Relaxed surfaces of BaSm2O4 (Pnma)

Miller indices refer to the conventional cell with roughly a = 10.6 Å, b = 3.6 Å, c = 12.4 Å. A slab's termination, or an adsorbate's site, needn't be the most stable one. Unless it was free, the lattice is the bulk crystal's, which may come from another functional.

A (001) slab (4 Ba, 16 O and 8 Sm atoms), relaxed in r2SCAN:
28
Lattice="3.5536 0 0 0 10.5531 0 0 0 27.3561" pbc="T T F"
O 2.665 10.44 8.212
Ba 2.665 8.098 8.878
O 0.888 3.072 8.96
Sm 0.888 0.798 9.219
Sm 2.665 4.384 9.306
O 0.888 6.072 9.443
O 0.888 9.187 10.509
O 2.665 1.244 10.95
O 2.665 4.603 11.473
Sm 0.888 6.201 11.913
Sm 2.665 9.792 12.073
Ba 0.888 2.638 12.358
O 2.665 7.503 12.671
O 0.888 10.399 13.405
O 0.888 5.123 13.951
O 2.665 2.226 14.685
Ba 0.888 7.914 14.998
Sm 2.665 4.515 15.283
Sm 0.888 0.924 15.443
O 2.665 9.879 15.883
O 2.665 6.521 16.406
O 0.888 3.911 16.848
O 0.888 0.796 17.913
Sm 2.665 9.661 18.05
Sm 0.888 6.075 18.138
O 0.888 8.349 18.396
Ba 2.665 2.821 18.478
O 2.665 5.163 19.144

A (100) slab (8 Ba, 32 O and 16 Sm atoms), relaxed in r2SCAN:
56
Lattice="7.1072 0 0 0 12.364 0 0 0 26.3881" pbc="T T F"
Ba 4.353 11.204 7.994
Ba 6.482 4.279 8.116
O 4.427 1.271 8.331
O 0.722 2.188 8.487
O 0.773 6.028 9.242
O 4.591 6.005 9.295
Sm 2.548 1.564 9.629
Sm 2.675 7.36 9.744
Sm 6.174 1.334 9.807
O 6.11 11.395 9.762
O 2.72 11.561 9.759
Sm 6.209 7.568 9.91
O 4.35 8.917 10.129
O 0.983 8.742 10.422
O 6.204 3.563 10.662
O 2.679 3.446 10.969
Sm 0.912 10.955 11.075
O 0.876 0.91 11.313
Sm 0.897 4.776 11.42
Sm 4.449 4.798 11.368
Sm 4.415 10.98 11.395
O 4.481 0.916 11.473
O 2.662 6.398 11.711
O 6.229 6.485 11.812
O 6.237 10.297 12.75
O 2.595 10.393 12.754
Ba 2.663 1.771 13.107
Ba 0.904 8.069 13.148
Ba 6.203 1.887 13.24
Ba 4.445 7.953 13.281
O 0.871 4.115 13.638
O 4.512 4.211 13.634
O 0.878 0.303 14.576
O 4.445 0.216 14.677
O 2.626 7.098 14.915
Sm 2.692 4.798 14.993
Sm 2.658 10.98 15.02
Sm 6.211 10.958 14.968
O 6.231 7.092 15.075
Sm 6.195 4.773 15.313
O 4.428 9.628 15.419
O 0.903 9.745 15.726
O 6.125 2.56 15.966
O 2.757 2.735 16.259
Sm 0.898 1.386 16.478
Sm 4.432 1.178 16.644
O 0.997 5.213 16.626
O 4.387 5.379 16.629
Sm 0.933 7.516 16.581
Sm 4.559 7.746 16.759
O 2.516 12.187 17.094
O 6.334 12.21 17.146
O 6.386 8.37 17.901
O 2.68 7.453 18.057
Ba 0.625 10.461 18.272
Ba 2.754 5.022 18.394

A (302) slab (16 Ba, 64 O and 32 Sm atoms), relaxed in r2SCAN with the first 44 atoms held:
112
Lattice="3.5536 0 0 0 42.6766 0 0 0 27.829" pbc="T T F"
O 2.665 19.555 11.85
Sm 0.888 17.933 12.239
Ba 0.888 21.614 12.231
Ba 2.665 0.293 12.261
O 2.665 16.477 12.332
Sm 0.888 39.278 12.252
Sm 2.665 3.771 12.351
Sm 0.888 6.975 12.42
Sm 2.665 25.117 12.364
Sm 0.888 28.306 12.407
O 0.888 36.946 12.439
Ba 0.888 10.453 12.511
Sm 2.665 14.144 12.52
Ba 2.665 31.809 12.541
Sm 2.665 35.49 12.533
O 0.888 33.867 12.922
O 2.665 8.268 13.303
O 0.888 4.927 13.5
O 0.888 24.293 13.569
O 2.665 27.143 13.604
O 2.665 12.17 13.729
O 2.665 39.377 13.814
O 0.888 30.011 14.015
O 0.888 14.542 14.1
O 0.888 42.245 14.225
O 2.665 2.419 14.26
O 2.665 21.785 14.329
O 0.888 18.444 14.526
O 2.665 35.521 14.907
Sm 0.888 12.567 15.309
Ba 2.665 16.258 15.318
Sm 0.888 33.898 15.296
Ba 0.888 37.579 15.288
Sm 2.665 19.736 15.409
O 2.665 32.442 15.39
Sm 2.665 41.082 15.422
Sm 0.888 1.594 15.465
O 0.888 10.235 15.497
Sm 0.888 22.94 15.478
Ba 2.665 5.097 15.598
Sm 2.665 8.779 15.59
Ba 0.888 26.418 15.568
Sm 2.665 30.109 15.577
O 0.888 7.156 15.979
O 0.888 10.36 8.351
O 2.665 13.624 8.495
O 2.665 24.527 8.479
O 2.665 32.59 8.453
O 0.888 39.749 8.506
O 0.888 29.054 8.681
O 2.665 3.656 8.924
Ba 2.665 27.07 9.09
Sm 0.888 12.482 9.208
O 2.665 0.566 9.26
Sm 0.888 1.936 9.252
Ba 0.888 5.467 9.276
Sm 2.665 30.434 9.287
Sm 2.665 9.422 9.355
O 0.888 21.078 9.352
Sm 0.888 23.53 9.357
Sm 0.888 33.54 9.436
Sm 2.665 40.754 9.401
Ba 2.665 15.815 9.537
Ba 0.888 37.358 9.489
Sm 2.665 19.688 9.616
O 0.888 18.007 9.787
O 2.665 35.146 10.132
O 0.888 8.188 10.399
O 0.888 31.636 10.549
O 2.665 11.227 10.637
O 2.665 38.802 10.736
O 0.888 14.186 10.97
O 2.665 23.183 11.025
O 0.888 26.122 11.038
O 0.888 41.304 11.137
O 2.665 5.808 11.272
O 2.665 29.134 11.267
O 0.888 2.527 11.404
O 2.665 24.185 16.425
O 0.888 20.904 16.557
O 0.888 40.254 16.562
O 2.665 28.084 16.692
O 2.665 0.589 16.791
O 0.888 3.528 16.804
O 2.665 12.526 16.859
O 0.888 30.586 17.093
O 0.888 15.484 17.192
O 2.665 37.752 17.28
O 2.665 18.523 17.43
O 0.888 34.242 17.697
O 2.665 8.704 18.042
Sm 0.888 7.023 18.213
Ba 0.888 10.897 18.292
Ba 2.665 32.03 18.34
Sm 0.888 28.634 18.428
Sm 2.665 35.848 18.393
Sm 2.665 3.181 18.472
O 2.665 5.633 18.477
Sm 0.888 17.29 18.474
Sm 0.888 38.954 18.542
Sm 2.665 14.229 18.621
Ba 2.665 21.244 18.553
Sm 2.665 24.775 18.577
O 0.888 26.146 18.569
Ba 0.888 42.318 18.739
O 0.888 23.055 18.905
O 2.665 40.334 19.148
O 0.888 13.087 19.334
O 2.665 29.639 19.323
O 0.888 2.184 19.35
O 0.888 36.798 19.376
O 2.665 16.352 19.478
